Relaxed point defects in CdZn3O4 (I-42m)

Each is one defect in a periodic cell, named by the atoms that it adds and removes. Nearby atoms may have rearranged, and its site needn't be the most stable one. Unless it was free, the lattice is the bulk crystal's, which may come from another functional.

One O vacancy (Cd10O39Zn30, charge +2), relaxed in r2SCAN:
79
Lattice="4.6986 0 9.2599 -9.3973 4.6986 0 -4.6986 -9.3973 0" pbc="T T T"
Zn -2.378 -2.356 0.02
Zn -7.05 -2.337 0.003
Cd -9.372 0.02 0.046
O -10.606 -6.01 1.205
O -6.028 -5.922 1.204
O -8.161 -3.408 1.228
O -5.975 -1.266 1.247
O -3.398 1.239 1.221
O -3.445 -3.419 1.258
O -10.737 -1.317 1.255
O -1.249 -1.273 1.265
O -8.104 1.287 1.255
Zn -2.369 -4.675 2.317
Zn -7.11 -4.647 2.318
Zn -9.389 -2.334 2.317
Zn -4.716 -2.335 2.326
Zn -7.03 0.004 2.322
Zn -2.365 -0.025 2.32
Zn -9.381 2.328 2.326
Zn -4.642 2.277 2.312
Zn -5.016 -6.789 2.551
Zn -11.47 -5.001 2.552
O -8.331 -5.79 3.386
O -3.631 -5.786 3.377
O -10.476 -3.619 3.387
O -5.787 -3.636 3.379
O -1.078 -3.633 3.368
O -8.323 -1.073 3.375
O -3.627 -1.08 3.397
O 1.098 -1.069 3.378
O -5.779 1.092 3.405
O -1.075 1.075 3.373
Cd -2.352 -7.037 4.641
Cd -2.331 -2.352 4.614
Cd -7.044 -2.336 4.616
Zn -9.398 -0.003 4.62
Zn -4.713 -0.021 4.638
Zn 0.009 0.002 4.637
Zn -9.364 -4.703 4.664
Zn -4.711 -4.669 4.656
Cd -7.044 2.313 4.698
Cd -2.407 2.319 4.681
O -5.784 -5.798 5.848
O -3.614 -8.314 5.861
O -1.08 -5.773 5.859
O -8.307 -3.607 5.877
O -3.604 -3.62 5.861
O 1.046 -3.618 5.886
O -5.8 -1.079 5.898
O -1.079 -1.071 5.856
O -3.64 1.045 5.899
O -5.765 3.625 5.9
Zn -4.704 -7.057 6.935
Zn -7.038 -4.707 6.907
Zn -2.331 -4.689 6.94
Zn -9.399 -2.334 6.909
Zn -4.656 -2.342 6.902
Zn -7.057 0.041 6.931
Zn 2.333 0.018 6.933
Zn -0.013 -2.324 6.951
Zn -2.348 -0.032 6.954
Zn -4.703 2.31 6.95
O -1.243 -8.108 8.024
O -3.422 -5.976 7.978
O -5.953 -3.455 7.989
O -1.286 -3.403 8.009
O -3.459 -1.267 8.037
O 1.291 -1.266 8.014
O -8.167 -1.246 8.015
O -1.269 1.255 7.998
O -3.405 3.431 8.018
O -5.973 1.263 8.055
Zn -6.821 -2.123 9.002
Cd -4.836 4.548 9.108
Zn -2.379 -7.049 9.231
Cd -4.657 -4.71 9.226
Zn -2.328 2.319 9.243
Cd -0.025 -4.65 9.254
Cd -0.008 -0.016 9.25

One Cd vacancy (Cd9O40Zn30, charge -2), relaxed in r2SCAN:
79
Lattice="4.6986 0 9.2599 -9.3973 4.6986 0 -4.6986 -9.3973 0" pbc="T T T"
Cd -9.424 -4.7 0.007
Zn -11.813 -2.407 0.006
Zn -2.3 -2.295 0.011
Cd -4.666 0.005 0.002
O -8.133 -3.423 1.244
O -3.442 -3.448 1.214
O -10.66 -1.263 1.207
O -5.96 -1.273 1.232
O -8.102 1.263 1.238
O -3.408 -8.089 1.285
O -10.665 -5.975 1.265
O -5.983 -5.958 1.252
O -1.312 -1.311 1.291
O -3.425 1.285 1.254
Zn -9.388 2.404 2.238
Zn -4.708 -7.108 2.267
Zn -11.821 -4.691 2.257
Zn -7.043 -4.692 2.315
Zn -2.354 -4.713 2.293
Zn -9.433 -2.353 2.307
Zn -4.667 -2.345 2.298
Zn -7.038 0.002 2.306
Zn -2.276 0.007 2.259
Zn -4.683 2.361 2.318
O -8.305 -5.772 3.402
O -3.627 -5.781 3.381
O -10.482 -3.638 3.38
O -5.764 -3.608 3.376
O -1.056 -3.64 3.352
O -8.309 -1.095 3.367
O -3.623 -1.062 3.375
O 1.076 -1.094 3.407
O -5.772 1.077 3.384
O -1.107 1.102 3.432
Cd -2.363 -7.075 4.624
Zn -9.408 -4.697 4.637
Zn -4.686 -4.699 4.624
Cd -7.037 -2.352 4.627
Cd -2.324 -2.352 4.562
Zn -9.404 -0.02 4.607
Zn -4.68 0.008 4.629
Zn -0.001 -0.001 4.629
Cd -7.05 2.341 4.626
Cd -7.049 -7.025 4.694
O -8.3 -3.613 5.845
O -3.629 -8.335 5.882
O -1.072 -5.794 5.855
O -5.754 -5.744 5.89
O -3.591 -3.601 5.858
O 1.069 -3.636 5.858
O -5.766 -1.079 5.864
O -1.095 -1.093 5.867
O -3.64 1.081 5.894
O -5.794 3.608 5.854
Zn -2.348 -4.734 6.934
Zn -0.007 -2.364 6.936
Zn -4.679 -2.343 6.943
Zn -7.041 0.001 6.938
Zn -2.339 0.021 6.946
Zn -4.684 -7.041 6.951
Zn -7.097 -4.697 7.006
Zn -9.401 -2.419 6.992
Zn 2.401 0.001 7.006
Zn -4.704 2.416 7.014
O -1.306 -8.096 7.971
O -3.436 -5.954 8.043
O -5.954 -3.406 8.007
O -1.277 -3.449 8.012
O -8.116 -1.272 7.987
O -3.416 -1.261 8.021
O 1.253 -1.294 8.001
O -5.988 1.268 8.007
O -1.25 1.264 8.033
O -3.388 3.397 7.97
Zn -2.286 -7.102 9.247
Cd 0.005 -4.736 9.246
Zn -2.39 2.412 9.242
Zn -2.344 -2.358 9.255
Cd -4.7 0.025 9.25

One Cd vacancy (Cd9O40Zn30, charge -1, atomic moments summing to 0.9 μB), relaxed in r2SCAN:
79
Lattice="4.6986 0 9.2599 -9.3973 4.6986 0 -4.6986 -9.3973 0" pbc="T T T"
Cd -9.415 -4.703 0.006
Zn -11.805 -2.41 0
Zn -2.305 -2.299 0.006
Cd -4.682 0.009 0.003
O -5.976 -5.959 1.247
O -8.131 -3.428 1.241
O -3.429 -3.431 1.221
O -10.672 -1.272 1.211
O -5.961 -1.273 1.235
O -8.114 1.262 1.237
O -3.415 -8.099 1.272
O -10.666 -5.977 1.26
O -1.305 -1.307 1.285
O -3.418 1.281 1.25
Zn -9.392 2.391 2.247
Zn -4.706 -7.103 2.266
Zn -11.82 -4.7 2.256
Zn -7.041 -4.691 2.314
Zn -2.354 -4.711 2.296
Zn -9.429 -2.359 2.304
Zn -4.674 -2.338 2.307
Zn -7.043 0.001 2.306
Zn -2.281 0.008 2.269
Zn -4.682 2.359 2.317
O -8.303 -5.774 3.398
O -3.627 -5.782 3.376
O -10.49 -3.644 3.372
O -5.76 -3.609 3.378
O -1.062 -3.633 3.358
O -8.318 -1.094 3.368
O -3.609 -1.059 3.375
O 1.071 -1.097 3.401
O -5.772 1.076 3.379
O -1.095 1.098 3.428
Cd -2.364 -7.072 4.613
Zn -9.407 -4.7 4.627
Zn -4.689 -4.702 4.624
Cd -7.039 -2.351 4.622
Cd -2.329 -2.347 4.588
Zn -9.401 -0.017 4.611
Zn -4.681 0.009 4.627
Zn 0.004 -0.002 4.634
Cd -7.047 2.34 4.626
Cd -7.051 -7.031 4.684
O -8.305 -3.619 5.848
O -3.619 -8.329 5.889
O -1.07 -5.803 5.859
O -5.76 -5.747 5.891
O -3.593 -3.614 5.862
O 1.068 -3.635 5.86
O -5.765 -1.082 5.862
O -1.09 -1.083 5.874
O -3.642 1.085 5.893
O -5.791 3.615 5.859
Zn -4.693 -7.039 6.949
Zn -2.343 -4.727 6.936
Zn -0.002 -2.355 6.94
Zn -4.679 -2.345 6.943
Zn -7.038 0 6.935
Zn -2.345 0.023 6.948
Zn -7.097 -4.698 7.003
Zn -9.39 -2.404 6.98
Zn 2.395 0.004 6.996
Zn -4.707 2.409 7.009
O -1.295 -8.093 7.973
O -3.423 -5.968 8.038
O -5.953 -3.415 8.006
O -1.27 -3.447 8.012
O -8.115 -1.274 7.991
O -3.416 -1.264 8.019
O 1.261 -1.28 8.008
O -5.988 1.268 8.011
O -1.263 1.279 8.034
O -3.4 3.404 7.98
Cd -4.703 0.011 9.247
Zn -2.397 2.409 9.25
Zn -2.292 -7.094 9.251
Cd 0.011 -4.722 9.251
Zn -2.343 -2.359 9.255

One Zn vacancy (Cd10O40Zn29, charge -2), relaxed in r2SCAN:
79
Lattice="4.6986 0 9.2599 -9.3973 4.6986 0 -4.6986 -9.3973 0" pbc="T T T"
Zn -11.714 -2.33 0.014
Cd -4.695 -9.272 0.126
Cd -4.709 -4.856 0.16
O -10.586 -6.024 1.235
O -6.246 -5.857 1.164
O -12.585 -3.549 1.16
O -8.202 -3.362 1.233
O -3.443 -3.401 1.202
O -5.997 -1.282 1.221
O -1.256 -1.307 1.203
O -10.638 -1.185 1.219
O -3.467 1.179 1.215
O -8.078 1.29 1.231
Zn -11.66 -4.724 2.319
Zn -7.132 -4.657 2.328
Zn -2.315 -4.619 2.305
Zn -4.749 -2.394 2.296
Zn -9.438 -2.301 2.321
Zn -2.387 -0.086 2.293
Zn -7.038 -0.002 2.314
Zn -4.655 2.299 2.32
Zn -9.334 2.404 2.295
O -8.362 -5.787 3.419
O -10.439 -3.603 3.422
O -5.857 -3.591 3.408
O -1 -3.546 3.372
O -3.686 -1.161 3.388
O -8.32 -1.055 3.395
O 1.172 -1.107 3.408
O -5.763 1.049 3.398
O -3.489 -5.523 3.485
O -1.234 0.795 3.505
Cd -6.925 -7.048 4.483
Cd -2.473 -7.045 4.502
Zn -4.709 -4.652 4.634
Zn -0.041 -4.7 4.633
Cd -2.333 -2.354 4.618
Zn 0.017 -0.062 4.626
Zn -4.648 -0.001 4.64
Zn -9.397 -4.696 4.666
Cd -7.071 -2.314 4.673
Cd -7.016 2.301 4.667
O -1.104 -5.817 5.839
O -3.593 1.127 5.845
O -3.623 -8.338 5.859
O -5.817 -5.742 5.858
O 1.08 -3.654 5.882
O -8.33 -3.602 5.902
O -3.596 -3.589 5.907
O -5.763 -1.055 5.886
O -1.052 -1.146 5.926
O -5.782 3.615 5.891
Zn -4.725 -7.043 6.877
Zn -2.342 -4.734 6.94
Zn -4.672 -2.33 6.944
Zn -2.336 0.011 6.88
Zn 2.354 0.015 6.944
Zn -4.659 2.37 6.948
Zn -0.034 -7.031 6.955
Zn -7.06 -4.68 6.979
Zn -0.004 -2.423 6.991
Zn -7.049 -0.01 6.971
O -1.29 -8.127 8.029
O -3.482 -5.991 7.959
O -5.935 -3.404 7.988
O -8.128 -1.273 8.022
O -3.392 -1.25 8.002
O 1.271 -1.279 7.992
O -5.949 1.27 7.996
O -1.284 1.282 7.979
O -3.457 3.467 8.05
O -1.246 -3.509 8.06
Cd -4.689 -4.699 9.241
Zn -2.351 -2.396 9.234
Zn 2.353 -2.356 9.226
Cd -4.645 0.032 9.238
Cd -0.046 -0.031 9.203
Zn -2.327 2.394 9.236
Zn -2.412 -7.063 9.257

One Zn vacancy (Cd10O40Zn29, charge -1, atomic moments summing to 0.9 μB), relaxed in r2SCAN:
79
Lattice="4.6986 0 9.2599 -9.3973 4.6986 0 -4.6986 -9.3973 0" pbc="T T T"
Zn -11.718 -2.334 0.016
Cd -4.692 -9.285 0.109
Cd -4.702 -4.829 0.139
O -10.59 -6.022 1.236
O -6.236 -5.848 1.152
O -12.594 -3.554 1.157
O -8.191 -3.371 1.229
O -3.438 -3.403 1.209
O -5.991 -1.281 1.226
O -1.258 -1.301 1.208
O -10.639 -1.195 1.217
O -3.453 1.189 1.228
O -8.08 1.291 1.229
Zn -11.661 -4.721 2.317
Zn -7.132 -4.652 2.328
Zn -2.313 -4.628 2.306
Zn -4.744 -2.39 2.301
Zn -9.433 -2.304 2.319
Zn -2.39 -0.089 2.3
Zn -7.04 0.001 2.314
Zn -4.664 2.304 2.324
Zn -9.337 2.399 2.293
O -8.352 -5.784 3.415
O -10.438 -3.607 3.416
O -5.849 -3.596 3.406
O -1.001 -3.552 3.37
O -3.676 -1.153 3.396
O -8.32 -1.058 3.392
O 1.163 -1.097 3.404
O -5.762 1.05 3.399
O -3.489 -5.532 3.483
O -1.233 0.811 3.51
Cd -6.951 -7.037 4.52
Cd -2.458 -7.043 4.505
Zn -4.71 -4.661 4.63
Zn -0.038 -4.703 4.632
Cd -2.34 -2.378 4.617
Zn 0.024 -0.057 4.625
Zn -4.664 -0.005 4.647
Zn -9.396 -4.695 4.664
Cd -7.073 -2.319 4.668
Cd -7.021 2.303 4.663
O -1.103 -5.816 5.843
O -3.596 1.119 5.849
O -3.62 -8.338 5.854
O -5.806 -5.745 5.863
O 1.076 -3.65 5.884
O -8.331 -3.603 5.9
O -3.6 -3.597 5.909
O -5.768 -1.062 5.891
O -1.056 -1.135 5.903
O -5.782 3.615 5.887
Zn -4.719 -7.046 6.882
Zn -2.343 -4.734 6.937
Zn -4.675 -2.333 6.944
Zn -2.339 0.01 6.887
Zn 2.356 0.013 6.943
Zn -4.666 2.369 6.949
Zn -0.035 -7.034 6.955
Zn -7.06 -4.679 6.973
Zn -0.002 -2.409 6.981
Zn -7.054 -0.012 6.972
O -1.291 -8.128 8.031
O -3.474 -5.991 7.97
O -5.939 -3.402 7.989
O -8.132 -1.277 8.028
O -3.391 -1.254 7.999
O 1.268 -1.278 7.993
O -5.953 1.269 7.997
O -1.277 1.277 7.979
O -3.451 3.462 8.04
O -1.245 -3.497 8.053
Cd -4.702 -4.697 9.238
Zn -2.348 -2.384 9.236
Zn 2.354 -2.354 9.229
Cd -4.647 0.032 9.239
Cd -0.041 -0.025 9.216
Zn -2.327 2.39 9.233
Zn -2.412 -7.066 9.255

One interstitial O atom (Cd10O41Zn30, charge -2), relaxed in r2SCAN:
81
Lattice="4.6986 0 9.2599 -9.3973 4.6986 0 -4.6986 -9.3973 0" pbc="T T T"
Zn -7.05 -7.049 0.004
O -2.384 -4.688 0.007
Cd -9.411 -4.64 0.032
Zn -2.369 -2.536 0.021
Zn -7.038 -2.345 0.024
Cd -4.682 -0.079 0.024
O -10.645 -5.995 1.225
O -5.938 -5.976 1.213
O -12.792 -3.433 1.175
O -1.289 -1.285 1.218
O -3.432 1.245 1.234
O -8.155 1.279 1.208
O -8.026 -3.499 1.261
O -6.075 -1.179 1.281
O -10.469 -1.497 1.427
O -3.646 -3.168 1.477
Zn -2.354 -4.691 2.095
Zn -4.657 -7.066 2.239
Zn -11.749 -4.714 2.259
Zn -6.944 -4.713 2.345
Zn -0.013 -2.346 2.284
Zn -2.363 -0.039 2.302
Zn -4.701 2.309 2.308
Zn -9.217 -2.456 2.439
Zn -7.134 0.064 2.368
Zn -4.886 -2.19 2.49
O -8.261 -5.841 3.333
O -3.648 -5.735 3.303
O -1.074 -3.66 3.332
O -1.031 1.049 3.321
O -10.463 -3.716 3.376
O 1.096 -1.108 3.374
O -5.814 1.118 3.423
O -5.884 -3.557 3.541
O -8.253 -1.093 3.513
O -3.661 -0.955 3.484
Cd -2.408 -7.096 4.457
Cd -2.364 -2.369 4.507
Cd -6.908 -7.017 4.572
Zn -9.363 -4.785 4.555
Zn -4.65 -4.657 4.601
Zn -0.004 -0.036 4.605
Zn -0.061 -4.733 4.652
Zn -4.719 0.121 4.729
Cd -7.11 2.304 4.723
Cd -7.057 -2.271 4.904
O -3.634 -8.327 5.836
O -1.222 -5.845 5.786
O -8.347 -3.74 5.837
O -1.105 -1.11 5.834
O -3.487 1.169 5.835
O -5.8 3.652 5.806
O -5.706 -5.751 5.876
O 1.025 -3.681 5.929
O -3.588 -3.582 5.865
O -5.734 -0.964 5.999
Zn -0.194 -7.208 6.823
Zn -2.36 -4.724 6.941
Zn -6.966 -4.624 6.947
Zn -0.065 -2.386 6.948
Zn 2.276 -0.099 6.927
Zn -2.326 0.014 6.941
Zn -4.539 2.513 6.854
Zn -4.664 -7.05 6.953
Zn -4.624 -2.293 6.957
Zn -7.072 0.029 7.183
O -8.321 -1.528 7.788
O -5.782 1.528 7.843
O -1.395 -8.228 8.017
O -3.447 -5.954 8.049
O -1.303 -3.468 8.039
O -5.912 -3.352 8.014
O 1.226 -1.355 8.02
O -1.217 1.249 8.024
O -3.308 3.513 8.026
O -3.385 -1.222 8.05
Zn -7.035 -2.158 9.231
Cd -4.813 0.002 9.243
Zn -2.336 2.32 9.241
Cd -4.709 4.682 9.23
Cd 0.096 -4.692 9.251

One interstitial O atom (Cd10O41Zn30, charge -1, atomic moments summing to 0.9 μB), relaxed in r2SCAN:
81
Lattice="4.6986 0 9.2599 -9.3973 4.6986 0 -4.6986 -9.3973 0" pbc="T T T"
Zn -7.052 -7.05 0.003
Cd -9.405 -4.66 0.017
Zn -2.37 -2.49 0.018
Zn -7.023 -2.356 0.022
O -11.566 -0.003 0.025
Cd -4.688 -0.045 0.017
O -10.648 -5.987 1.229
O -5.94 -5.968 1.206
O -12.816 -3.437 1.189
O -1.292 -1.297 1.223
O -8.137 1.288 1.225
O -3.43 1.253 1.245
O -8.063 -3.471 1.258
O -6.051 -1.194 1.27
O -3.616 -3.236 1.406
O -10.569 -1.503 1.443
Zn -2.352 -4.678 2.16
Zn -4.678 -7.059 2.256
Zn -11.747 -4.708 2.264
Zn -6.965 -4.711 2.321
Zn -0.008 -2.34 2.3
Zn -2.363 -0.038 2.305
Zn -4.697 2.327 2.314
Zn -9.248 -2.446 2.435
Zn -4.844 -2.224 2.442
Zn -7.095 0.056 2.363
O -8.27 -5.815 3.347
O -3.652 -5.734 3.316
O -1.08 -3.646 3.341
O -1.048 1.052 3.333
O -10.465 -3.688 3.381
O 1.098 -1.098 3.376
O -5.796 1.113 3.425
O -5.862 -3.568 3.493
O -8.278 -1.083 3.469
O -3.654 -0.996 3.464
Cd -2.413 -7.082 4.493
Cd -6.943 -7.027 4.584
Zn -9.366 -4.757 4.575
Zn -4.673 -4.664 4.609
Zn -0.057 -4.725 4.644
Cd -2.361 -2.369 4.551
Zn -0.002 -0.026 4.606
Zn -4.708 0.088 4.713
Cd -7.103 2.31 4.707
Cd -7.049 -2.284 4.822
O -3.637 -8.324 5.844
O -1.192 -5.835 5.8
O -8.342 -3.694 5.848
O -1.094 -1.106 5.841
O -5.8 3.654 5.816
O -5.736 -5.752 5.878
O 1.034 -3.682 5.918
O -3.6 -3.599 5.872
O -3.524 1.151 5.859
O -5.749 -0.994 5.979
Zn -4.575 2.499 6.847
Zn -0.169 -7.176 6.852
Zn -4.674 -7.043 6.948
Zn -2.35 -4.721 6.945
Zn -6.99 -4.632 6.949
Zn -0.052 -2.386 6.945
Zn 2.272 -0.082 6.936
Zn -2.318 0.01 6.936
Zn -4.648 -2.32 6.956
Zn -7.076 0.005 7.128
O -5.875 1.514 7.821
O -8.31 -1.464 7.857
O -1.379 -8.214 8.015
O -3.442 -5.959 8.04
O -1.284 -3.472 8.045
O -5.936 -3.366 8.027
O -3.38 -1.252 8.03
O 1.22 -1.341 8.028
O -1.236 1.261 8.019
O -3.353 3.494 8.018
Zn -7.055 -2.218 9.235
Cd -4.684 0.002 9.237
Cd 4.675 -0.015 9.241
Zn -2.335 2.34 9.24
Cd 0.11 -4.699 9.257

One interstitial Cd atom (Cd11O40Zn30, charge +2), loosely relaxed in r2SCAN:
81
Lattice="4.6986 0 9.2599 -9.3973 4.6986 0 -4.6986 -9.3973 0" pbc="T T T"
Cd -14.047 -4.692 0.014
Cd -9.425 -4.743 0.035
Zn -11.672 -2.39 0.046
Zn -2.302 -2.288 0.005
Cd -9.37 0.021 0.026
Cd -4.753 0.025 0.02
Zn -7.068 2.362 0.029
Zn -7.109 -2.33 0.054
O -3.451 1.255 1.244
O -10.676 -5.991 1.281
O -12.768 -3.449 1.273
O -8.167 -3.443 1.269
O -10.642 -1.256 1.269
O -6.016 -1.252 1.268
O -1.224 -1.228 1.263
O -8.143 1.293 1.278
O -6.093 -6.132 1.383
Cd -4.662 -4.701 1.366
O -3.237 -3.246 1.445
Zn 0.036 -2.286 2.347
Zn -2.33 0.027 2.303
Zn -4.749 2.275 2.328
Zn -4.664 -7.257 2.401
Zn -7.273 -4.765 2.377
Zn -11.71 -4.731 2.372
Zn -2.093 -4.657 2.433
Zn -9.406 -2.357 2.362
Zn -4.701 -2.121 2.394
Zn -7.104 0.015 2.35
O -5.765 -3.669 3.233
O -3.604 -5.75 3.301
O -8.417 -5.866 3.447
O -10.492 -3.595 3.441
O -8.331 -1.096 3.443
O -3.585 -0.978 3.442
O -5.843 1.064 3.435
O -0.96 -3.556 3.52
O 1.114 -1.073 3.459
O -1.101 1.039 3.464
Zn -4.736 -4.715 4.582
Cd -7.001 -2.396 4.582
Cd -2.338 -2.291 4.639
Cd -2.35 -7 4.655
Zn -9.469 -4.752 4.651
Zn -9.336 -0.011 4.713
Zn 0.036 0.011 4.671
Zn -4.685 0.073 4.658
Cd -7.08 2.315 4.715
Cd -2.374 2.326 4.672
O -5.749 -5.789 5.842
O -8.237 -3.72 5.78
O -3.686 -3.582 5.763
O -5.723 -1.138 5.799
O -3.598 -8.278 5.891
O -1.121 -0.989 5.884
O -3.666 1.117 5.939
O -5.824 3.62 5.933
O -1.06 -5.765 5.995
O 1.058 -3.648 6.065
Zn -9.356 -2.595 6.848
Zn -2.593 -4.694 6.873
Zn -0.025 -2.149 6.938
Zn -6.819 -0.023 6.91
Zn -4.739 -7.071 6.954
Zn -6.982 -4.716 6.95
Zn -4.686 -2.357 6.955
Zn -2.403 0.032 6.984
Zn 2.33 0.025 6.977
Zn -4.701 2.404 7
Cd -0.027 -4.755 7.936
O -1.453 -3.299 7.899
O -7.955 -1.458 7.877
O -1.244 -8.132 8.033
O -3.455 -5.987 8.025
O -5.923 -3.451 8.027
O -3.458 -1.268 8.035
O -1.305 1.287 8.037
O -3.397 3.457 8.024
O 1.26 -1.236 8.069
O -5.962 1.281 8.057
Zn -2.379 -7.089 9.236

One interstitial Zn atom (Cd10O40Zn31, charge +2), loosely relaxed in r2SCAN:
81
Lattice="4.6986 0 9.2599 -9.3973 4.6986 0 -4.6986 -9.3973 0" pbc="T T T"
Cd -4.693 0.053 0.005
Zn -7.052 2.35 0.006
Cd -9.416 4.644 -0.001
O -10.648 -5.985 1.241
O -5.89 -5.914 1.237
O -12.786 -3.479 1.208
O -8.156 -3.419 1.212
O -10.643 -1.291 1.208
O -6.012 -1.218 1.222
O -8.151 1.293 1.248
O -3.388 1.306 1.25
O -3.484 -3.477 1.256
O -1.307 -1.3 1.265
Zn -4.688 -4.697 2.127
Zn -4.665 -7.284 2.312
Zn -11.704 -4.73 2.32
Zn -7.287 -4.72 2.313
Zn -2.093 -4.694 2.328
Zn -9.391 -2.347 2.32
Zn 0.023 -2.311 2.328
Zn -4.719 -2.1 2.313
Zn -7.092 0.038 2.321
Zn -2.336 0.018 2.31
Zn -4.723 2.307 2.316
O -8.363 -5.831 3.425
O -3.618 -5.76 3.373
O -10.469 -3.613 3.386
O -5.773 -3.647 3.358
O -1.03 -3.579 3.446
O -8.329 -1.079 3.393
O 1.094 -1.058 3.399
O -3.594 -1.031 3.415
O -5.801 1.067 3.396
O -1.091 1.061 3.429
Cd -7.071 -2.348 4.637
Zn -4.699 0.041 4.649
Cd -7.063 2.34 4.645
Cd -2.315 -7.063 4.657
Zn -9.453 -4.736 4.65
Cd -2.334 -2.309 4.655
Zn -9.361 -0.001 4.675
Zn 0.03 -0.005 4.66
Cd -2.365 2.327 4.673
Zn -4.717 -4.712 4.796
O -8.304 -3.671 5.828
O -5.759 -1.109 5.824
O -3.602 -8.299 5.883
O -5.791 -5.816 5.917
O -1.067 -5.773 5.902
O -3.613 -3.586 5.867
O 1.075 -3.618 5.934
O -1.086 -1.032 5.883
O -3.649 1.091 5.908
O -5.819 3.615 5.904
Zn -2.379 -4.687 6.917
Zn -9.387 -2.431 6.886
Zn 0.011 -2.266 6.92
Zn -6.975 -0.014 6.891
Zn -4.685 -7.073 6.98
Zn -7.077 -4.724 6.965
Zn -4.7 -2.331 6.951
Zn -2.361 0.025 6.958
Zn 2.343 0.012 6.974
Zn -4.729 2.356 6.962
O -8.045 -1.366 7.92
O -1.246 -8.122 8.035
O -3.403 -5.961 8.016
O -5.96 -3.45 7.978
O -1.331 -3.344 7.957
O -3.441 -1.257 8.005
O -6 1.255 8.03
O -1.277 1.278 8.03
O -3.445 3.41 8.026
O 1.26 -1.254 8.055
Cd 0.026 -4.699 8.763
Zn -2.334 -7.041 9.242
Cd -4.726 -4.72 9.223
Zn -7.012 -2.388 9.238
Cd -4.671 0.022 9.236
Zn 2.344 -2.351 9.25
Zn -2.38 -2.318 9.255

O in place of one Cd atom (Cd9O41Zn30, charge -2), loosely relaxed in r2SCAN:
80
Lattice="4.6986 0 9.2599 -9.3973 4.6986 0 -4.6986 -9.3973 0" pbc="T T T"
Cd -9.403 -4.695 0.001
Zn -11.772 -2.415 0.012
O -1.539 -0.804 0.738
O -3.413 -3.439 1.148
O -5.994 -5.945 1.23
O -8.115 -3.414 1.227
O -5.92 -1.28 1.18
O -10.614 -1.25 1.184
O -8.012 1.205 1.209
O -3.528 1.392 1.247
O -3.388 -8.067 1.297
O -10.674 -5.936 1.255
O -1.385 -1.658 2.011
Zn -4.7 -7.068 2.24
Zn -11.803 -4.667 2.267
Zn -7.045 -4.686 2.308
Zn -2.3 -4.681 2.252
Zn -4.65 -2.357 2.251
Zn -9.39 -2.333 2.299
Zn -6.954 -0.044 2.315
Zn -2.417 0.154 2.323
Zn -9.131 2.199 2.424
Zn -4.75 2.42 2.369
O -3.604 -5.736 3.33
O -5.743 -3.605 3.34
O -8.308 -5.739 3.415
O -0.985 -3.766 3.426
O -10.453 -3.604 3.37
O -8.239 -1.119 3.373
O -3.728 -1.011 3.358
O -5.803 1.111 3.421
O -1.116 1.159 3.406
O 1.183 -1.1 3.463
Cd -2.325 -2.335 4.386
Cd -2.37 -7.046 4.578
Zn -9.401 -4.651 4.645
Zn -4.658 -4.682 4.595
Cd -6.985 -2.381 4.641
Zn -0.018 0.002 4.558
Cd -7.046 -6.984 4.705
Zn -9.345 -0.128 4.669
Zn -4.707 0.043 4.666
Cd -7.014 2.335 4.763
O -3.658 -8.304 5.816
O -3.547 -3.568 5.786
O -1.148 -1.087 5.762
O -1.074 -5.845 5.882
O -5.734 -5.703 5.872
O 1.067 -3.672 5.892
O -8.279 -3.597 5.862
O -5.759 -1.08 5.885
O -3.645 1.124 5.895
O -5.757 3.661 5.89
Zn -0.109 -2.373 6.836
Zn -4.686 -7.028 6.928
Zn -2.357 -4.725 6.884
Zn -4.627 -2.354 6.908
Zn -2.331 0.028 6.898
Zn -0.012 -7.152 7.022
Zn -7.059 -4.665 7.013
Zn -7.043 -0.039 6.964
Zn 2.345 0.037 6.957
Zn -4.668 2.472 7.044
O 1.157 -1.286 7.854
O -1.357 -8.097 7.967
O -3.443 -5.933 8.007
O -1.298 -3.454 7.984
O -5.908 -3.381 7.998
O -8.118 -1.3 8.01
O -3.393 -1.249 7.989
O -5.972 1.279 7.98
O -1.239 1.26 7.993
O -3.337 3.427 7.99
Zn 2.283 -2.306 9.113
Zn -2.323 -7.083 9.238
Cd -0.015 -4.733 9.216
Zn -2.343 -2.35 9.231
Cd -4.67 0.037 9.211
Cd 0.074 0.022 9.227
Zn -2.333 2.407 9.227
